Relaxed structures from a DFT study of Ge on Si's site next to a vacancy of N in Si3N4 (P63/m)

They can include metastable forms and reference structures, such as a clean host or a free molecule. Learned potentials proposed many of the starting structures, and made any amorphous part.

A periodic cell (GeN95Si71, charge -1), relaxed in HSE06:
167
Lattice="0 -13.173 0 11.4082 -6.5865 0 -3.8027 6.5865 11.6245" pbc="T T T"
N 7.578 -8.772 0.643
N 8.628 -15.337 0.743
Si 5.38 -14.69 0.727
N 5.207 -12.965 0.726
N 1.392 -11.206 0.722
N 8.98 -11.25 0.72
Si -0.198 -10.514 0.723
Si 7.409 -10.506 0.699
N 4.824 -8.76 0.728
Si 1.615 -8.111 0.724
Si 9.185 -8.097 0.705
Si 6.204 -7.714 0.712
N 1.429 -6.384 0.73
N 9.007 -6.372 0.721
N 5.177 -4.565 0.747
Si 3.583 -3.897 0.734
N 0.972 -2.158 0.704
N 3.78 -2.182 0.731
Si 2.388 -1.152 0.716
Si 10.061 -14.363 0.755
N 0.033 -8.806 0.753
N 10.394 -17.588 2.177
Si 7.809 -15.842 2.188
N 6.22 -15.138 2.181
N 2.38 -13.379 2.175
N 10.019 -13.391 2.196
Si 5.191 -12.013 2.174
Si 2.217 -11.653 2.175
Si 9.817 -11.668 2.178
N 3.808 -10.977 2.176
N 6.595 -10.991 2.164
Si 4.018 -9.262 2.177
N 2.438 -8.554 2.186
N 10.009 -8.558 2.176
N 6.188 -6.782 2.176
Si 1.38 -5.43 2.18
Si 8.984 -5.43 2.169
Si 6.011 -5.053 2.185
N -0.004 -4.393 2.176
N 2.778 -4.4 2.188
N 7.604 -4.384 2.194
Si 0.187 -2.671 2.163
N 8.611 -15.343 3.648
Si 5.385 -14.684 3.634
Si 10.023 -14.334 3.649
N 5.212 -12.959 3.629
N 1.377 -11.197 3.624
N 8.981 -11.21 3.63
Si -0.211 -10.499 3.629
Si 7.398 -10.5 3.622
N 0 -8.783 3.642
N 4.823 -8.76 3.63
N 7.604 -8.783 3.605
Si 1.592 -8.104 3.634
Si 9.194 -8.101 3.627
Si 6.226 -7.741 3.619
N 1.416 -6.377 3.636
N 9.012 -6.376 3.63
N 5.17 -4.619 3.641
Si 3.588 -3.906 3.644
N 1.009 -2.176 3.617
N 3.793 -2.188 3.648
Si 2.408 -1.152 3.628
Si 5.185 -12.016 5.091
Si 2.212 -11.638 5.079
N 3.805 -10.971 5.074
N 6.595 -11.001 5.077
Si 4.013 -9.256 5.085
N 2.426 -8.551 5.088
N -1.418 -6.795 5.095
N 6.217 -6.802 5.073
Si 1.388 -5.428 5.091
Si 8.982 -5.429 5.085
Si -1.587 -5.07 5.084
Si 6.011 -5.078 5.09
N 0.004 -4.393 5.079
N 2.788 -4.401 5.102
N 7.598 -4.39 5.092
Si 0.212 -2.677 5.077
Si 7.79 -2.669 5.101
N -1.369 -1.968 5.075
N 6.202 -1.971 5.084
N 2.38 -0.196 5.077
N -1.025 2.182 5.081
N 5.205 -12.958 6.539
N 8.998 -11.207 6.537
N 1.376 -11.15 6.516
Si -0.219 -10.485 6.533
Si 7.409 -10.514 6.535
N -0.021 -8.77 6.541
N 4.828 -8.751 6.529
N 7.638 -8.805 6.506
Si 1.579 -8.105 6.54
Si 9.22 -8.11 6.537
Si 6.259 -7.775 6.513
N 1.405 -6.379 6.539
N 9.032 -6.383 6.536
N 5.175 -4.663 6.548
N 1.019 -2.174 6.526
Si 2.399 -1.127 6.542
N 8.576 -15.329 6.561
Si -1.414 -7.74 6.553
Si 3.604 -3.918 6.567
N 3.774 -2.185 6.617
Si 5.38 -1.509 6.557
Si 5.184 -12.027 8.027
N 6.598 -10.991 7.981
N 3.808 -10.945 7.969
Si 4.02 -9.242 7.99
N 2.423 -8.546 7.991
N 6.289 -6.857 7.959
N -1.418 -6.786 7.998
Si 1.395 -5.434 7.998
Si 6.057 -5.15 7.976
Si -1.573 -5.06 7.992
N 0.022 -4.382 7.995
N 2.816 -4.447 8.009
N 7.613 -4.405 7.993
Si 0.252 -2.663 8.002
Si 7.726 -2.667 8.01
N 6.119 -2.066 7.976
N -1.344 -1.967 7.993
N 2.318 -0.132 7.952
Si -2.411 1.154 7.993
Si 2.212 1.584 7.977
N -1.009 2.175 7.99
Si 7.404 -10.516 9.442
N -0.023 -8.77 9.447
N 7.635 -8.803 9.443
N 4.824 -8.733 9.447
Si 1.577 -8.109 9.446
Si 6.26 -7.76 9.446
Si -1.421 -7.744 9.446
N 1.403 -6.386 9.445
N 5.212 -4.962 9.446
N -2.407 -4.611 9.442
Si 3.75 -4.065 9.445
N 1.102 -2.156 9.44
Ge 4.814 -1.896 9.443
Si -2.191 -1.527 9.443
Si 2.496 -1.03 9.44
N -2.37 0.2 9.445
N 5.19 0.243 9.443
N 1.386 2.03 9.444
Si -0.214 2.687 9.445
N -2.834 4.423 9.444
Si 5.183 -12.027 10.858
N 6.597 -10.991 10.901
N 3.807 -10.945 10.922
Si 4.019 -9.242 10.905
N 2.422 -8.547 10.901
N 6.289 -6.857 10.934
N -1.419 -6.786 10.894
Si 1.395 -5.434 10.891
Si 6.058 -5.15 10.916
Si -1.573 -5.059 10.892
N 0.022 -4.382 10.889
N 2.817 -4.448 10.882
N 7.614 -4.405 10.898
Si 0.252 -2.663 10.88
Si 7.727 -2.667 10.879
N 6.12 -2.066 10.91
N -1.344 -1.967 10.893
N 2.319 -0.132 10.928
Si -2.41 1.154 10.897
Si 2.212 1.584 10.91
N -1.009 2.176 10.901

A periodic cell (GeN95Si71, charge -1), relaxed in HSE06:
167
Lattice="0 -13.173 0 11.4082 -6.5865 0 -3.8027 6.5865 11.6245" pbc="T T T"
N 8.609 -15.321 0.71
Si 5.277 -14.718 0.719
Si 10.024 -14.307 0.717
N 5.188 -12.982 0.724
N 1.377 -11.19 0.726
N 9.016 -11.173 0.722
Si -0.203 -10.496 0.725
Si 7.414 -10.5 0.724
N -0.009 -8.775 0.726
N 4.84 -8.762 0.741
N 7.651 -8.785 0.728
Si 1.586 -8.108 0.733
Si 9.265 -8.118 0.724
Si 6.258 -7.75 0.735
N 1.394 -6.383 0.729
N 9.035 -6.386 0.723
N 5.194 -4.659 0.728
Si 3.611 -3.976 0.726
N 3.719 -2.283 0.722
Ge 1.956 -1.519 0.724
Si 7.786 -15.834 2.147
N 10.394 -17.581 2.179
N 6.183 -15.163 2.153
N 2.299 -13.381 2.221
N 10.011 -13.35 2.165
Si 5.171 -12.025 2.168
Si 2.199 -11.686 2.181
Si 9.856 -11.612 2.176
N 3.797 -10.978 2.183
N 6.594 -11.008 2.171
Si 4.016 -9.267 2.187
N 2.433 -8.545 2.185
N 10.113 -8.535 2.187
N 6.223 -6.8 2.188
Si 1.383 -5.441 2.187
Si 8.996 -5.432 2.175
Si 6.027 -5.076 2.184
N 2.804 -4.463 2.185
N 0.044 -4.355 2.197
N 7.612 -4.387 2.167
Si 0.357 -2.622 2.296
N 8.604 -15.325 3.587
Si 5.37 -14.697 3.613
Si 10.019 -14.313 3.608
N 5.209 -12.968 3.626
N 1.383 -11.166 3.645
N 8.998 -11.187 3.625
Si -0.207 -10.493 3.633
Si 7.404 -10.501 3.622
N -0.013 -8.774 3.626
N 4.831 -8.759 3.638
N 7.628 -8.785 3.626
Si 1.584 -8.11 3.637
Si 9.232 -8.11 3.63
Si 6.243 -7.747 3.637
N 1.394 -6.386 3.643
N 9.023 -6.383 3.631
N 5.177 -4.621 3.629
Si 3.588 -3.909 3.632
N 3.785 -2.194 3.637
Si 2.404 -1.134 3.654
N 1.036 -2.176 3.813
Si 7.803 -2.669 5.03
Si 5.182 -12.015 5.076
Si 2.214 -11.641 5.09
N 3.808 -10.967 5.089
N 6.592 -10.998 5.076
Si 4.013 -9.254 5.087
N 2.426 -8.552 5.089
N -1.417 -6.786 5.062
N 6.202 -6.793 5.088
Si 1.378 -5.434 5.094
Si 8.986 -5.431 5.081
Si -1.593 -5.063 5.084
Si 6.012 -5.066 5.079
N -0.004 -4.398 5.125
N 2.787 -4.424 5.088
N 7.603 -4.389 5.059
N -1.385 -1.977 5.112
N 6.213 -1.975 5.062
N 2.408 -0.186 5.121
N -1.02 2.176 5.085
Si 0.198 -2.682 5.181
N 8.618 -15.344 6.46
N 5.214 -12.964 6.53
N 1.377 -11.194 6.548
N 8.977 -11.193 6.533
Si -0.212 -10.498 6.539
Si 7.392 -10.496 6.534
N -0.007 -8.781 6.527
N 4.814 -8.754 6.542
N 7.595 -8.779 6.547
Si 1.585 -8.106 6.542
Si -1.388 -7.735 6.512
Si 6.219 -7.738 6.543
N 1.412 -6.381 6.547
N 9.01 -6.381 6.536
N 5.173 -4.617 6.531
Si 3.587 -3.913 6.539
N 3.79 -2.196 6.538
Si 5.38 -1.519 6.518
Si 9.187 -8.105 6.552
N 1.014 -2.166 6.61
Si 2.416 -1.146 6.557
N -1.396 -6.774 7.95
N 7.601 -4.398 7.95
Si 7.802 -2.681 7.891
Si 5.184 -12.018 7.986
N 3.805 -10.973 7.993
N 6.582 -10.991 7.987
Si 4.006 -9.255 7.995
N 2.419 -8.559 7.994
N 6.184 -6.788 7.992
Si 1.378 -5.43 8
Si -1.592 -5.057 7.989
Si 6.012 -5.064 7.983
N 0.002 -4.382 8.009
N 2.79 -4.416 7.999
Si 0.206 -2.668 8.041
N -1.383 -1.967 8.008
N 6.219 -1.977 7.958
N 2.406 -0.201 8.012
Si -2.424 1.154 7.988
Si 2.213 1.523 7.999
N -1.013 2.162 7.99
N -2.766 4.41 9.259
Si 7.397 -10.493 9.441
N -0.014 -8.781 9.428
N 4.801 -8.74 9.45
Si 1.572 -8.111 9.448
Si -1.396 -7.721 9.416
Si 6.214 -7.727 9.45
N 1.408 -6.383 9.448
N -2.423 -4.582 9.433
N 5.195 -4.601 9.442
Si 5.427 -1.524 9.441
N -2.411 0.202 9.439
N 5.222 0.205 9.438
Si -0.212 2.677 9.446
N 7.59 -8.774 9.451
Si 3.601 -3.915 9.451
N 1.028 -2.17 9.479
N 3.825 -2.199 9.455
Si -2.222 -1.522 9.456
Si 2.441 -1.159 9.459
N 1.378 1.969 9.451
Si -3.447 3.967 10.777
Si 5.193 -12.019 10.895
N 3.81 -10.973 10.894
N 6.59 -10.993 10.894
Si 3.985 -9.248 10.897
N 2.383 -8.576 10.907
N -1.501 -6.795 10.85
N 6.206 -6.763 10.893
Si 1.368 -5.439 10.906
Si -1.604 -5.101 10.897
Si 6.053 -5.025 10.892
N -0.006 -4.392 10.905
N 2.792 -4.422 10.903
N 7.649 -4.354 10.88
Si 0.211 -2.68 10.921
N -1.372 -1.959 10.908
N 6.309 -1.948 10.884
N 2.423 -0.212 10.907
Si -2.42 1.147 10.895
Si 2.225 1.511 10.896
N -0.998 2.124 10.892

A periodic cell (GeN95Si71, charge -2, net moment 1 μB), relaxed in HSE06:
167
Lattice="0 -13.173 0 11.4082 -6.5865 0 -3.8027 6.5865 11.6245" pbc="T T T"
N 8.632 -15.363 0.722
Si 5.303 -14.723 0.724
Si 10.022 -14.333 0.724
N 5.243 -12.963 0.725
N 8.985 -11.209 0.723
N 1.419 -11.143 0.726
Si -0.192 -10.503 0.726
Si 7.401 -10.502 0.724
N 0 -8.782 0.725
N 7.614 -8.788 0.726
N 4.828 -8.737 0.729
Si 1.594 -8.109 0.727
Si 9.217 -8.121 0.724
Si 6.246 -7.737 0.727
N 1.405 -6.391 0.726
N 8.996 -6.389 0.724
N 5.171 -4.709 0.726
Si 3.612 -3.864 0.725
N 3.833 -2.255 0.723
Ge 1.089 -0.684 0.725
N 10.405 -17.594 2.179
Si 7.802 -15.843 2.171
N 6.244 -15.123 2.178
N 9.986 -13.382 2.174
N 2.315 -13.307 2.24
Si 5.186 -12.028 2.166
Si 9.825 -11.651 2.177
Si 2.238 -11.625 2.208
N 3.829 -10.953 2.188
N 6.593 -10.994 2.179
Si 4.026 -9.247 2.182
N 10.02 -8.606 2.182
N 2.436 -8.547 2.183
N 6.226 -6.803 2.192
Si 1.392 -5.439 2.179
Si 8.991 -5.436 2.174
Si 6.014 -5.078 2.172
N 0.007 -4.414 2.198
N 2.784 -4.429 2.177
N 7.61 -4.394 2.18
Si 0.263 -2.677 2.16
N 8.628 -15.358 3.624
Si 5.386 -14.695 3.613
Si 10.019 -14.325 3.627
N 5.218 -12.963 3.631
N 8.98 -11.211 3.632
Si -0.206 -10.486 3.636
Si 7.398 -10.503 3.63
N -0.007 -8.771 3.627
N 7.612 -8.788 3.648
N 4.825 -8.749 3.641
Si 1.591 -8.11 3.636
Si 9.21 -8.121 3.627
Si 6.238 -7.744 3.639
N 1.409 -6.389 3.638
N 9.026 -6.389 3.63
N 5.174 -4.619 3.626
Si 3.583 -3.895 3.612
Si 2.406 -1.139 3.59
N 1.397 -11.115 3.659
N 1.027 -2.198 3.677
N 3.797 -2.185 3.651
Si 5.182 -12.021 5.08
Si 2.21 -11.652 5.089
N 3.807 -10.975 5.094
N 6.587 -10.997 5.085
Si 4.013 -9.261 5.088
N 2.432 -8.549 5.091
N -1.418 -6.794 5.081
N 6.202 -6.791 5.091
Si 1.385 -5.433 5.085
Si 8.989 -5.435 5.08
Si -1.59 -5.07 5.083
Si 6.01 -5.063 5.076
N -0.001 -4.4 5.1
N 2.788 -4.416 5.081
N 7.605 -4.395 5.075
Si 0.217 -2.682 5.098
Si 7.812 -2.676 5.07
N -1.375 -1.979 5.092
N 6.228 -1.971 5.076
N 2.385 -0.2 5.09
N -1.016 2.172 5.086
N 8.623 -15.355 6.516
N 5.218 -12.969 6.536
N 1.377 -11.197 6.548
N 8.98 -11.2 6.531
Si -0.21 -10.497 6.544
Si 7.396 -10.5 6.537
N -0.002 -8.781 6.527
N 4.822 -8.762 6.541
N 7.605 -8.782 6.545
Si 1.59 -8.107 6.544
Si 9.2 -8.108 6.538
Si -1.387 -7.74 6.541
Si 6.224 -7.741 6.541
N 1.412 -6.382 6.541
N 9.017 -6.383 6.535
N 5.175 -4.617 6.533
Si 3.588 -3.91 6.531
N 3.799 -2.195 6.539
Si 5.392 -1.524 6.529
Si 2.418 -1.15 6.53
N 1.018 -2.177 6.555
Si 5.185 -12.023 7.992
N 3.805 -10.98 7.993
N 6.587 -10.998 7.99
Si 4.01 -9.263 7.995
N 2.428 -8.555 7.994
N -1.42 -6.79 7.981
N 6.189 -6.792 7.991
Si 1.379 -5.433 7.996
Si -1.593 -5.068 7.99
Si 6.014 -5.066 7.986
N 0.002 -4.389 7.991
N 2.785 -4.413 7.987
N 7.605 -4.4 7.971
Si 0.212 -2.675 7.999
Si 7.82 -2.681 7.974
N -1.372 -1.964 7.991
N 6.229 -1.979 7.978
N 2.4 -0.204 7.99
Si -2.417 1.154 7.991
Si 2.208 1.521 8
N -1.014 2.17 7.993
Si 7.399 -10.486 9.441
N -0.004 -8.772 9.419
N 4.826 -8.77 9.441
N 7.597 -8.77 9.447
Si 6.216 -7.738 9.446
N 1.415 -6.377 9.444
N 5.177 -4.624 9.438
N -2.407 -4.53 9.418
Si 3.594 -3.916 9.442
N 1.022 -2.163 9.445
N 3.808 -2.202 9.43
Si -2.212 -1.523 9.444
Si 5.406 -1.535 9.443
Si 2.435 -1.157 9.438
N -2.395 0.198 9.437
N 5.225 0.197 9.443
N -2.777 4.387 9.395
Si 1.585 -8.108 9.459
Si -1.396 -7.727 9.482
N 1.373 1.969 9.451
Si -0.218 2.691 9.462
N -1.487 -6.721 10.833
Si 5.188 -12.023 10.899
N 3.808 -10.98 10.891
N 6.602 -11.007 10.896
Si 3.999 -9.256 10.897
N 2.442 -8.536 10.893
N 6.183 -6.795 10.898
Si 1.383 -5.441 10.909
Si 6.022 -5.064 10.894
Si -1.565 -5.039 10.869
N 0.026 -4.367 10.892
N 2.79 -4.408 10.894
N 7.612 -4.414 10.874
Si 0.223 -2.66 10.902
N -1.368 -1.961 10.897
N 6.216 -2.019 10.89
N 2.424 -0.217 10.887
Si -2.411 1.148 10.896
Si 2.212 1.509 10.905
N -1.019 2.157 10.897
Si -3.541 3.91 10.912

A periodic cell (GeN95Si71, charge -3), relaxed in HSE06:
167
Lattice="0 -13.173 0 11.4082 -6.5865 0 -3.8027 6.5865 11.6245" pbc="T T T"
N 8.592 -15.34 0.711
Si 5.202 -14.712 0.721
Si 10.011 -14.34 0.713
N 5.212 -12.968 0.727
N 1.416 -11.21 0.727
N 8.997 -11.197 0.72
Si -0.171 -10.534 0.724
Si 7.402 -10.503 0.726
N -0.011 -8.799 0.722
N 7.644 -8.784 0.732
N 4.835 -8.686 0.74
Si 1.576 -8.111 0.73
Si 9.269 -8.13 0.724
Si 6.278 -7.729 0.74
N 1.383 -6.393 0.726
N 9.019 -6.39 0.722
N 5.157 -4.641 0.729
Si 3.55 -3.904 0.725
N 3.645 -2.231 0.721
Ge 1.68 -1.306 0.724
Si 7.758 -15.835 2.145
N 10.399 -17.595 2.177
N 6.158 -15.169 2.15
N 9.976 -13.381 2.152
Si 5.146 -12.026 2.177
Si 2.263 -11.646 2.221
Si 9.835 -11.641 2.178
N 6.583 -10.996 2.174
N 3.837 -10.901 2.179
Si 4.03 -9.214 2.182
N 10.089 -8.573 2.183
N 2.427 -8.535 2.183
N 6.236 -6.785 2.195
Si 1.368 -5.453 2.193
Si 8.989 -5.435 2.17
Si 6.005 -5.064 2.176
N 2.79 -4.474 2.195
N 7.6 -4.389 2.165
Si 0.367 -2.668 2.189
N 0.007 -4.425 2.257
N 2.632 -13.226 2.447
N 8.588 -15.341 3.589
Si 5.37 -14.696 3.619
Si 9.999 -14.325 3.595
N 5.285 -12.964 3.644
N 8.975 -11.206 3.628
Si -0.209 -10.493 3.631
Si 7.394 -10.5 3.621
N -0.027 -8.774 3.617
N 7.626 -8.783 3.636
N 4.829 -8.724 3.646
Si 1.577 -8.12 3.638
Si 9.239 -8.123 3.616
Si 6.254 -7.736 3.642
N 9.021 -6.39 3.625
N 5.168 -4.633 3.633
Si 3.577 -3.911 3.633
N 1.385 -11.119 3.663
N 1.402 -6.401 3.653
N 3.8 -2.211 3.685
Si 2.436 -1.121 3.678
N 1.046 -2.18 3.761
N -1.429 -6.793 5.039
Si 7.796 -2.683 5.041
Si 5.197 -12.02 5.081
Si 2.215 -11.664 5.085
N 3.814 -10.979 5.085
N 6.587 -10.978 5.087
Si 4.015 -9.263 5.082
N 2.428 -8.561 5.089
N 6.209 -6.792 5.098
Si 1.375 -5.44 5.094
Si 8.984 -5.441 5.074
Si -1.595 -5.066 5.079
Si 6.008 -5.069 5.08
N -0.004 -4.402 5.13
N 2.785 -4.432 5.095
N 7.601 -4.402 5.055
Si 0.218 -2.68 5.14
N -1.377 -1.981 5.103
N 6.214 -1.986 5.075
N -1.023 2.167 5.081
N 2.388 -0.203 5.178
N 8.617 -15.367 6.467
N 5.229 -12.969 6.537
N 1.381 -11.196 6.55
N 8.98 -11.196 6.531
Si -0.209 -10.506 6.534
Si 7.399 -10.497 6.539
N -0.009 -8.789 6.499
N 4.817 -8.76 6.541
Si 1.583 -8.116 6.539
Si 9.197 -8.113 6.543
Si -1.398 -7.75 6.482
Si 6.222 -7.743 6.546
N 1.417 -6.39 6.546
N 9.011 -6.389 6.529
N 5.171 -4.621 6.533
Si 3.585 -3.911 6.54
Si 5.386 -1.527 6.53
N 7.601 -8.78 6.552
N 1.012 -2.185 6.605
N 3.795 -2.198 6.56
Si 2.409 -1.159 6.584
N -1.419 -6.795 7.889
N 7.601 -4.401 7.943
Si 7.822 -2.678 7.935
Si 5.187 -12.025 7.992
N 3.805 -10.982 7.991
N 6.579 -10.991 7.988
Si 4.001 -9.264 7.99
N 2.42 -8.57 7.987
N 6.178 -6.792 7.993
Si 1.389 -5.438 8.001
Si -1.592 -5.083 7.995
Si 6.011 -5.063 7.987
N 0.004 -4.4 8.02
N 2.782 -4.401 7.993
Si 0.207 -2.685 8.037
N -1.381 -1.976 8.001
N 6.227 -1.983 7.971
N 2.412 -0.202 8.027
Si -2.427 1.148 7.983
Si 2.209 1.519 8.001
N -1.014 2.149 7.98
N -2.755 4.404 9.312
Si 7.395 -10.49 9.442
N 0.001 -8.799 9.378
N 4.786 -8.75 9.449
N 7.578 -8.771 9.449
Si 1.572 -8.111 9.446
Si -1.365 -7.71 9.391
Si 6.198 -7.736 9.45
N 1.483 -6.381 9.435
N 5.171 -4.622 9.436
N -2.423 -4.536 9.416
Si -2.227 -1.532 9.447
N -2.404 0.187 9.424
N 5.224 0.199 9.442
N 1.371 1.959 9.45
Si -0.221 2.674 9.442
Si 3.588 -3.915 9.455
N 3.822 -2.199 9.457
N 1.024 -2.14 9.468
Si 5.434 -1.537 9.457
Si 2.449 -1.151 9.469
N -1.169 -6.64 10.621
N 7.612 -4.425 10.815
Si 5.187 -12.021 10.898
N 3.8 -10.975 10.893
N 6.594 -11.005 10.896
Si 3.958 -9.248 10.9
N 2.358 -8.583 10.914
N 6.172 -6.795 10.896
Si 1.342 -5.441 10.902
Si -1.541 -5.063 10.856
Si 6.032 -5.054 10.886
N 2.78 -4.412 10.903
N 0.032 -4.317 10.915
Si 0.225 -2.629 10.924
N 6.285 -1.986 10.89
N -1.377 -1.949 10.904
N 2.435 -0.197 10.911
Si -2.434 1.134 10.885
Si 2.204 1.524 10.907
N -1.011 2.112 10.88
Si -3.436 3.918 10.884
